Relaxed structures: amorphous Ta0.5Tm0.5O1.71N0.19 on 4H-SiC

The learned potential PET-MAD made the insulator by melting and quenching. DFT then relaxed each cell, the stacks only partly.

A periodic stack with two interfaces, and hydrogen caps where the channel is cut (C120H24N8O64Si120Ta16Tm16), relaxed in r2SCAN:
368
Lattice="9.2284 5.328 0 -9.2284 5.328 0 0 0 43.8437" pbc="T T T"
Si -1.497 2.683 0.048
Si -6.123 5.348 0.047
Si -3.039 5.289 0.024
Si 4.627 7.981 0.022
Si -0.018 0.021 0.054
Si 1.593 8.048 0.052
C -3.056 1.776 0.644
C 0.029 1.783 0.629
C 3.081 1.791 0.626
C -4.604 4.431 0.627
C 7.685 4.44 0.608
C 1.537 4.454 0.594
C 4.604 4.451 0.559
C -3.071 7.099 0.604
C 0.014 7.141 0.569
C 3.089 7.105 0.633
C -7.688 4.481 0.655
C -1.5 4.451 0.661
Si -3.073 1.773 2.52
Si 0.009 1.778 2.518
Si 3.076 1.78 2.511
Si -7.692 4.449 2.534
Si -4.612 4.437 2.518
Si -1.528 4.442 2.526
Si 1.538 4.441 2.491
Si 4.609 4.443 2.486
Si -3.075 7.103 2.5
Si 0 7.109 2.492
Si 3.079 7.097 2.518
Si -1.541 9.765 2.51
C -1.538 0.888 3.142
C 1.538 0.888 3.142
C -6.152 3.552 3.142
C -3.076 3.552 3.142
C 0 3.552 3.142
C 3.076 3.552 3.142
C 6.152 3.552 3.142
C -4.614 6.216 3.142
C -1.538 6.216 3.142
C 1.538 6.216 3.142
C 4.614 6.216 3.142
C 0 8.88 3.142
Si -1.538 0.888 5.036
Si 1.538 0.888 5.036
Si -6.152 3.552 5.036
Si -3.076 3.552 5.036
Si 0 3.552 5.036
Si 3.076 3.552 5.036
Si 6.152 3.552 5.036
Si -4.614 6.216 5.036
Si -1.538 6.216 5.036
Si 1.538 6.216 5.036
Si 4.614 6.216 5.036
Si 0 8.88 5.036
C -3.076 1.776 5.666
C 0 1.776 5.666
C 3.076 1.776 5.666
C -7.69 4.44 5.666
C -4.614 4.44 5.666
C -1.538 4.44 5.666
C 1.538 4.44 5.666
C 4.614 4.44 5.666
C 7.69 4.44 5.666
C -3.076 7.104 5.666
C 0 7.104 5.666
C 3.076 7.104 5.666
Si -3.076 1.776 7.554
Si 0 1.776 7.554
Si 3.076 1.776 7.554
Si -7.69 4.44 7.554
Si -4.614 4.44 7.554
Si -1.538 4.44 7.554
Si 1.538 4.44 7.554
Si 4.614 4.44 7.554
Si 7.69 4.44 7.554
Si -3.076 7.104 7.554
Si 0 7.104 7.554
Si 3.076 7.104 7.554
C 0 0 8.178
C -4.614 2.664 8.178
C -1.538 2.664 8.178
C 1.538 2.664 8.178
C 4.614 2.664 8.178
C -6.152 5.328 8.178
C -3.076 5.328 8.178
C 0 5.328 8.178
C 3.076 5.328 8.178
C 6.152 5.328 8.178
C -1.538 7.992 8.178
C 1.538 7.992 8.178
Si 0 0 10.071
Si -4.614 2.664 10.071
Si -1.538 2.664 10.071
Si 1.538 2.664 10.071
Si 4.614 2.664 10.071
Si -6.152 5.328 10.071
Si -3.076 5.328 10.071
Si 0 5.328 10.071
Si 3.076 5.328 10.071
Si 6.152 5.328 10.071
Si -1.538 7.992 10.071
Si 1.538 7.992 10.071
C -3.076 1.776 10.702
C 0 1.776 10.702
C 3.076 1.776 10.702
C -7.69 4.44 10.702
C -4.614 4.44 10.702
C -1.538 4.44 10.702
C 1.538 4.44 10.702
C 4.614 4.44 10.702
C 7.69 4.44 10.702
C -3.076 7.104 10.702
C 0 7.104 10.702
C 3.076 7.104 10.702
H -3.076 1.776 11.772
H 0 1.776 11.772
H 3.076 1.776 11.772
H -7.69 4.44 11.772
H -4.614 4.44 11.772
H -1.538 4.44 11.772
H 1.538 4.44 11.772
H 4.614 4.44 11.772
H 7.69 4.44 11.772
H -3.076 7.104 11.772
H 0 7.104 11.772
H 3.076 7.104 11.772
H -3.076 1.776 15.632
H 0 1.776 15.632
H 3.076 1.776 15.632
H -7.69 4.44 15.632
H -4.614 4.44 15.632
H -1.538 4.44 15.632
H 1.538 4.44 15.632
H 4.614 4.44 15.632
H 7.69 4.44 15.632
H -3.076 7.104 15.632
H 0 7.104 15.632
H 3.076 7.104 15.632
C -3.076 1.776 16.702
C 0 1.776 16.702
C 3.076 1.776 16.702
C -7.69 4.44 16.702
C -4.614 4.44 16.702
C -1.538 4.44 16.702
C 1.538 4.44 16.702
C 4.614 4.44 16.702
C 7.69 4.44 16.702
C -3.076 7.104 16.702
C 0 7.104 16.702
C 3.076 7.104 16.702
Si 0 0 17.333
Si -4.614 2.664 17.333
Si -1.538 2.664 17.333
Si 1.538 2.664 17.333
Si 4.614 2.664 17.333
Si -6.152 5.328 17.333
Si -3.076 5.328 17.333
Si 0 5.328 17.333
Si 3.076 5.328 17.333
Si 6.152 5.328 17.333
Si -1.538 7.992 17.333
Si 1.538 7.992 17.333
C 0 0 19.227
C -4.614 2.664 19.227
C -1.538 2.664 19.227
C 1.538 2.664 19.227
C 4.614 2.664 19.227
C -6.152 5.328 19.227
C -3.076 5.328 19.227
C 0 5.328 19.227
C 3.076 5.328 19.227
C 6.152 5.328 19.227
C -1.538 7.992 19.227
C 1.538 7.992 19.227
Si -3.076 1.776 19.85
Si 0 1.776 19.85
Si 3.076 1.776 19.85
Si -7.69 4.44 19.85
Si -4.614 4.44 19.85
Si -1.538 4.44 19.85
Si 1.538 4.44 19.85
Si 4.614 4.44 19.85
Si 7.69 4.44 19.85
Si -3.076 7.104 19.85
Si 0 7.104 19.85
Si 3.076 7.104 19.85
C -3.076 1.776 21.738
C 0 1.776 21.738
C 3.076 1.776 21.738
C -7.69 4.44 21.738
C -4.614 4.44 21.738
C -1.538 4.44 21.738
C 1.538 4.44 21.738
C 4.614 4.44 21.738
C 7.69 4.44 21.738
C -3.076 7.104 21.738
C 0 7.104 21.738
C 3.076 7.104 21.738
Si -1.538 0.888 22.369
Si 1.538 0.888 22.369
Si -6.152 3.552 22.369
Si -3.076 3.552 22.369
Si 0 3.552 22.369
Si 3.076 3.552 22.369
Si 6.152 3.552 22.369
Si -4.614 6.216 22.369
Si -1.538 6.216 22.369
Si 1.538 6.216 22.369
Si 4.614 6.216 22.369
Si 0 8.88 22.369
C -1.538 0.888 24.262
C 1.538 0.888 24.262
C -6.152 3.552 24.262
C -3.076 3.552 24.262
C 0 3.552 24.262
C 3.076 3.552 24.262
C 6.152 3.552 24.262
C -4.614 6.216 24.262
C -1.538 6.216 24.262
C 1.538 6.216 24.262
C 4.614 6.216 24.262
C 0 8.88 24.262
Si -0.004 1.78 24.887
Si 3.075 1.779 24.903
Si -4.617 4.439 24.894
Si -1.539 4.428 24.916
Si 1.535 4.442 24.875
Si 4.615 4.438 24.892
Si -3.084 7.095 24.904
Si 0.003 7.104 24.89
Si 3.069 7.101 24.902
Si 6.152 7.1 24.903
Si -1.54 9.761 24.89
Si 1.545 9.761 24.869
C 1.556 9.755 26.727
C -0.009 1.77 26.774
C 3.064 1.787 26.821
C -4.631 4.431 26.772
C -1.537 4.398 26.842
C 1.522 4.444 26.754
C 4.609 4.425 26.782
C -3.101 7.069 26.805
C -0.001 7.098 26.78
C 3.05 7.085 26.805
C 6.14 7.084 26.788
C -1.534 9.74 26.791
Si -9.194 5.311 27.31
Si 1.509 2.68 27.385
Si -6.162 5.326 27.378
Si -3.095 5.27 27.449
Si -0.008 5.33 27.377
Si 3.063 5.306 27.369
Si 6.155 5.305 27.416
Si -1.557 7.944 27.378
Si 4.587 7.98 27.409
Si -1.554 2.592 27.485
Si -4.619 7.987 27.455
Si 1.532 8.012 27.456
O -9.059 5.337 28.93
O 1.406 2.914 29.025
O 3.037 5.127 29.048
O -6.277 5.348 29.036
O -1.576 7.75 29.03
O 4.547 8.003 29.008
O -1.607 2.383 29.131
O 4.649 2.741 29.113
O -3.12 5.151 29.074
N 6.142 5.202 29.148
O 0.101 5.429 29.065
N 1.414 8.195 29.172
Ta -7.52 4.528 30.229
Ta 4.651 4.69 30.184
Ta 1.264 4.308 30.316
Ta -0.167 7.299 30.338
Tm -3.249 2.935 30.41
Tm 7.976 5.582 30.432
Tm -3.401 6.655 30.569
O -0.095 9.044 31.078
O 1.237 6.149 31.199
O 4.585 6.28 31.193
O 0.81 0.728 31.295
O 2.882 3.964 31.346
O 0.199 3.446 31.514
O -1.502 6.704 31.452
O 5.305 3.489 31.591
O -6.325 3.964 31.556
O -3.411 4.662 31.642
O -1.732 1.58 32.115
Tm 2.891 7.206 32.229
O -4.796 6.52 32.505
Ta 0.183 1.853 32.8
Ta 3.743 2.89 32.799
O 1.995 2.353 33.233
O -4.539 2.741 33.167
Ta -4.368 4.614 33.268
O 1.37 8.207 33.697
O 0.209 0.198 33.982
O 2.908 5.854 33.981
Tm -2.725 2.05 34.199
O -0.668 2.904 34.162
O -6.004 5.004 34.429
O 4.175 3.453 34.497
O -3.028 4.42 34.483
O 6.057 5.33 34.53
Ta 1.541 9.718 34.819
Ta 4.234 5.295 35.235
Tm 1.038 6.668 35.223
O -0.708 7.979 35.799
O 4.699 7.138 35.882
Tm 7.643 4.667 36.064
Tm -0.92 3.696 36.164
O 1.968 8.256 36.198
O -1.685 1.582 36.272
O 1.229 3.4 36.484
O -8.395 5.252 36.529
N 2.812 5.558 36.689
O 5.326 4.357 36.824
N -0.061 5.668 36.989
O -5.563 6.68 37.228
O -2.849 4.081 37.309
N -3.14 6.919 37.321
Ta 3.529 7.298 37.493
Ta -1.299 7.163 37.712
Tm 1.536 1.659 37.757
O -5.708 3.924 37.834
Ta 1.412 4.763 37.845
Ta -4.286 5.238 37.811
Ta 4.808 2.961 37.95
N -1.187 9.021 38.171
Tm 1.139 9.18 38.222
Tm -2.386 2.096 38.261
O -0.28 3.075 38.474
O 2.963 3.31 38.632
O 4.783 6.798 38.703
O 1.947 7.094 38.701
N -7.618 5.645 39.549
O -4.314 5.678 39.546
O -1.254 6.381 39.582
O 5.481 3.291 39.694
O 1.29 4.768 39.837
O 7.193 6.157 39.91
O -2.734 3.34 39.991
O 0.482 8.732 40.274
Tm -0.781 4.135 40.532
Tm -1.657 9.524 40.455
Tm 3.038 3.61 40.93
Tm 1.185 6.714 40.852
Tm -3.173 6.751 40.997
Ta -7.712 4.822 41.215
Ta -2.912 1.966 41.299
O 1.604 2.711 42.148
O 2.924 5.396 42.109
O -1.687 8.043 42.129
N -1.455 2.668 42.184
O -6.181 5.35 42.237
O 9.193 5.329 42.194
O -0.014 5.437 42.165
O 6.234 5.398 42.165
O 4.714 7.846 42.227
O -4.661 7.933 42.172
O -2.939 5.193 42.262
O 1.782 8.233 42.269
Si 1.551 2.679 43.785
Si 6.157 5.331 43.822
Si 0.004 5.351 43.814
Si 3.051 5.356 43.771
Si -4.618 7.981 43.823
Si -1.555 8.003 43.78

A periodic stack with two interfaces, and hydrogen caps where the channel is cut (C120H24N8O64Si120Ta16Tm16), relaxed in r2SCAN:
368
Lattice="9.2284 5.328 0 -9.2284 5.328 0 0 0 44.0022" pbc="T T T"
Si 0.027 5.318 0.035
Si 6.161 5.318 0.029
Si -4.627 7.96 -0.002
Si -1.53 2.632 0.054
Si -3.047 5.312 0.089
Si 4.619 7.985 0.092
C 0.017 1.762 0.585
C 3.071 1.78 0.635
C -1.515 4.415 0.647
C 1.557 4.438 0.612
C 4.633 4.419 0.6
C -7.672 4.461 0.56
C -3.075 7.093 0.63
C 0.027 7.099 0.623
C 3.079 7.107 0.622
C -1.516 9.738 0.573
C -4.601 4.448 0.652
C 6.159 7.085 0.672
Si 0.008 1.771 2.501
Si 3.072 1.777 2.512
Si -7.689 4.447 2.488
Si -4.615 4.445 2.535
Si -1.532 4.433 2.534
Si 1.542 4.439 2.501
Si 4.617 4.434 2.504
Si -3.078 7.103 2.522
Si 0.009 7.104 2.508
Si 3.071 7.102 2.509
Si 6.152 7.098 2.54
Si -1.53 9.76 2.499
C -1.538 0.888 3.142
C 1.538 0.888 3.142
C -6.152 3.552 3.142
C -3.076 3.552 3.142
C 0 3.552 3.142
C 3.076 3.552 3.142
C 6.152 3.552 3.142
C -4.614 6.216 3.142
C -1.538 6.216 3.142
C 1.538 6.216 3.142
C 4.614 6.216 3.142
C 0 8.88 3.142
Si -1.538 0.888 5.036
Si 1.538 0.888 5.036
Si -6.152 3.552 5.036
Si -3.076 3.552 5.036
Si 0 3.552 5.036
Si 3.076 3.552 5.036
Si 6.152 3.552 5.036
Si -4.614 6.216 5.036
Si -1.538 6.216 5.036
Si 1.538 6.216 5.036
Si 4.614 6.216 5.036
Si 0 8.88 5.036
C -3.076 1.776 5.666
C 0 1.776 5.666
C 3.076 1.776 5.666
C -7.69 4.44 5.666
C -4.614 4.44 5.666
C -1.538 4.44 5.666
C 1.538 4.44 5.666
C 4.614 4.44 5.666
C 7.69 4.44 5.666
C -3.076 7.104 5.666
C 0 7.104 5.666
C 3.076 7.104 5.666
Si -3.076 1.776 7.554
Si 0 1.776 7.554
Si 3.076 1.776 7.554
Si -7.69 4.44 7.554
Si -4.614 4.44 7.554
Si -1.538 4.44 7.554
Si 1.538 4.44 7.554
Si 4.614 4.44 7.554
Si 7.69 4.44 7.554
Si -3.076 7.104 7.554
Si 0 7.104 7.554
Si 3.076 7.104 7.554
C 0 0 8.178
C -4.614 2.664 8.178
C -1.538 2.664 8.178
C 1.538 2.664 8.178
C 4.614 2.664 8.178
C -6.152 5.328 8.178
C -3.076 5.328 8.178
C 0 5.328 8.178
C 3.076 5.328 8.178
C 6.152 5.328 8.178
C -1.538 7.992 8.178
C 1.538 7.992 8.178
Si 0 0 10.071
Si -4.614 2.664 10.071
Si -1.538 2.664 10.071
Si 1.538 2.664 10.071
Si 4.614 2.664 10.071
Si -6.152 5.328 10.071
Si -3.076 5.328 10.071
Si 0 5.328 10.071
Si 3.076 5.328 10.071
Si 6.152 5.328 10.071
Si -1.538 7.992 10.071
Si 1.538 7.992 10.071
C -3.076 1.776 10.702
C 0 1.776 10.702
C 3.076 1.776 10.702
C -7.69 4.44 10.702
C -4.614 4.44 10.702
C -1.538 4.44 10.702
C 1.538 4.44 10.702
C 4.614 4.44 10.702
C 7.69 4.44 10.702
C -3.076 7.104 10.702
C 0 7.104 10.702
C 3.076 7.104 10.702
H -3.076 1.776 11.772
H 0 1.776 11.772
H 3.076 1.776 11.772
H -7.69 4.44 11.772
H -4.614 4.44 11.772
H -1.538 4.44 11.772
H 1.538 4.44 11.772
H 4.614 4.44 11.772
H 7.69 4.44 11.772
H -3.076 7.104 11.772
H 0 7.104 11.772
H 3.076 7.104 11.772
H -3.076 1.776 15.632
H 0 1.776 15.632
H 3.076 1.776 15.632
H -7.69 4.44 15.632
H -4.614 4.44 15.632
H -1.538 4.44 15.632
H 1.538 4.44 15.632
H 4.614 4.44 15.632
H 7.69 4.44 15.632
H -3.076 7.104 15.632
H 0 7.104 15.632
H 3.076 7.104 15.632
C -3.076 1.776 16.702
C 0 1.776 16.702
C 3.076 1.776 16.702
C -7.69 4.44 16.702
C -4.614 4.44 16.702
C -1.538 4.44 16.702
C 1.538 4.44 16.702
C 4.614 4.44 16.702
C 7.69 4.44 16.702
C -3.076 7.104 16.702
C 0 7.104 16.702
C 3.076 7.104 16.702
Si 0 0 17.333
Si -4.614 2.664 17.333
Si -1.538 2.664 17.333
Si 1.538 2.664 17.333
Si 4.614 2.664 17.333
Si -6.152 5.328 17.333
Si -3.076 5.328 17.333
Si 0 5.328 17.333
Si 3.076 5.328 17.333
Si 6.152 5.328 17.333
Si -1.538 7.992 17.333
Si 1.538 7.992 17.333
C 0 0 19.227
C -4.614 2.664 19.227
C -1.538 2.664 19.227
C 1.538 2.664 19.227
C 4.614 2.664 19.227
C -6.152 5.328 19.227
C -3.076 5.328 19.227
C 0 5.328 19.227
C 3.076 5.328 19.227
C 6.152 5.328 19.227
C -1.538 7.992 19.227
C 1.538 7.992 19.227
Si -3.076 1.776 19.85
Si 0 1.776 19.85
Si 3.076 1.776 19.85
Si -7.69 4.44 19.85
Si -4.614 4.44 19.85
Si -1.538 4.44 19.85
Si 1.538 4.44 19.85
Si 4.614 4.44 19.85
Si 7.69 4.44 19.85
Si -3.076 7.104 19.85
Si 0 7.104 19.85
Si 3.076 7.104 19.85
C -3.076 1.776 21.738
C 0 1.776 21.738
C 3.076 1.776 21.738
C -7.69 4.44 21.738
C -4.614 4.44 21.738
C -1.538 4.44 21.738
C 1.538 4.44 21.738
C 4.614 4.44 21.738
C 7.69 4.44 21.738
C -3.076 7.104 21.738
C 0 7.104 21.738
C 3.076 7.104 21.738
Si -1.538 0.888 22.369
Si 1.538 0.888 22.369
Si -6.152 3.552 22.369
Si -3.076 3.552 22.369
Si 0 3.552 22.369
Si 3.076 3.552 22.369
Si 6.152 3.552 22.369
Si -4.614 6.216 22.369
Si -1.538 6.216 22.369
Si 1.538 6.216 22.369
Si 4.614 6.216 22.369
Si 0 8.88 22.369
C -1.538 0.888 24.262
C 1.538 0.888 24.262
C -6.152 3.552 24.262
C -3.076 3.552 24.262
C 0 3.552 24.262
C 3.076 3.552 24.262
C 6.152 3.552 24.262
C -4.614 6.216 24.262
C -1.538 6.216 24.262
C 1.538 6.216 24.262
C 4.614 6.216 24.262
C 0 8.88 24.262
Si -0.005 1.781 24.889
Si -4.609 4.44 24.897
Si -1.538 4.439 24.909
Si 4.62 4.433 24.889
Si 7.693 4.45 24.901
Si 1.534 4.454 24.903
Si -6.16 7.096 24.906
Si -3.079 7.107 24.898
Si -0.006 7.1 24.881
Si 3.075 7.096 24.881
Si 6.147 7.096 24.911
Si 1.534 9.768 24.881
C -0.029 7.104 26.75
C -0.014 1.804 26.764
C 3.037 1.753 26.83
C -4.598 4.442 26.791
C -1.548 4.437 26.816
C 4.624 4.407 26.765
C 1.53 4.489 26.81
C 7.706 4.478 26.781
C -3.086 7.121 26.785
C 3.059 7.082 26.757
C 6.124 7.084 26.817
C 1.532 9.759 26.758
Si 1.502 7.975 27.318
Si 0.026 0.035 27.421
Si -1.56 2.646 27.418
Si 1.489 2.717 27.383
Si -6.155 5.266 27.394
Si 3.131 5.313 27.4
Si -3.068 5.366 27.428
Si -4.638 7.965 27.411
Si -1.533 8.039 27.391
Si 4.568 7.975 27.403
Si 6.147 5.289 27.46
Si -0.043 5.369 27.455
O 0.131 0.23 29.032
O 1.448 2.897 29.023
O 1.524 7.983 28.961
O -1.486 8.09 28.985
O -1.657 2.556 29.074
O 4.463 2.595 29.072
O -6.172 5.102 29.065
O 3.314 5.198 29.053
O -2.992 5.424 29.078
O -0.092 5.462 29.121
N 4.338 8.029 29.114
N 6.096 5.122 29.195
Tm 2.392 1.454 30.235
Tm -3.181 3.606 30.217
Tm 1.625 4.772 30.216
Ta 2.863 8.543 30.177
Ta 4.928 4.12 30.335
Tm 7.796 6.074 30.344
Tm -1.67 6.741 30.479
O 3.108 3.419 31.165
O -7.654 4.578 31.187
O 2.364 6.957 31.318
O -3.165 8.258 31.391
O 0.471 1.843 31.56
O -4.977 3.736 31.59
O -2.461 2.203 31.761
O -2.367 4.976 31.823
O 5.012 5.294 31.906
O -0.312 7.349 32.066
O 8.253 5.059 32.407
N 0.935 4.7 32.465
O -6.298 6.361 32.463
Tm -0.957 3.432 32.644
Ta -8.391 5.518 32.585
Ta 1.137 6.529 32.844
Tm -4.28 5.388 32.851
Tm 4.765 7.236 32.999
Tm 2.614 3.024 33.229
Tm 6.346 4.198 33.283
O 2.848 6.706 33.929
O 4.582 3.044 34.12
O 1.39 9.711 34.093
O 0.792 1.714 34.185
O -4.119 3.738 34.152
O -3.132 6.178 34.642
O -1.08 3.532 34.818
N 5.809 6.15 34.832
O 0.377 6.6 34.792
O -1.843 8.526 34.866
O 1.906 3.89 35.424
O -6.095 6.531 35.389
Tm -2.918 4.316 35.705
Ta -7.48 5.22 35.743
Ta -4.34 7.231 35.715
Ta 0.42 2.838 35.784
Tm 2.377 5.963 35.812
Ta -0.622 7.781 35.969
O 0.153 9.433 36.493
O -6.416 4.074 36.658
Ta 5.736 6.296 36.671
N 0.643 1.186 36.889
O 4.974 3.272 36.952
O -4.121 5.698 37.033
O 3.96 6.211 37.186
O 1.107 6.973 37.257
O -0.296 3.743 37.405
O -1.718 7.29 37.364
N -3.021 2.799 37.466
O 7.01 5.063 37.533
Ta 8.853 5.328 38.163
Tm -5.136 4.275 38.338
Ta -1.475 3.06 38.729
Tm -3.095 8.39 38.706
Ta 1.512 6.976 39.068
O 0.643 9.48 39.132
N -0.533 1.486 39.449
O 2.034 5.291 39.463
O 2.838 8.189 39.584
O -6.201 5.805 39.717
O 4.191 2.794 39.855
O 7.334 4.481 39.985
O -0.149 7.02 39.982
N -1.591 4.346 40.142
O -2.947 1.909 40.193
O -2.97 6.765 40.208
O -4.264 4.552 40.309
Ta -4.809 6.486 40.867
Tm 2.697 3.932 41.001
Tm -7.429 4.393 40.996
Ta 7.59 5.916 41.077
Ta -1.316 6.16 41.157
Ta -3.125 3.437 41.3
O 9.15 5.364 42.219
O 1.599 2.715 42.311
O -5.982 5.435 42.326
O 1.563 8.128 42.327
O -1.643 2.544 42.392
O -2.954 5.248 42.406
O -0.102 5.338 42.387
O 3.177 5.339 42.374
O 6.318 5.403 42.384
O -1.546 7.67 42.367
O -4.724 7.816 42.355
O -4.462 2.782 42.465
Si 1.554 2.674 43.927
Si -9.222 5.325 43.949
Si 1.558 7.996 43.931
Si 3.102 5.338 43.974
Si -6.108 5.36 43.995
Si -1.522 7.934 43.992
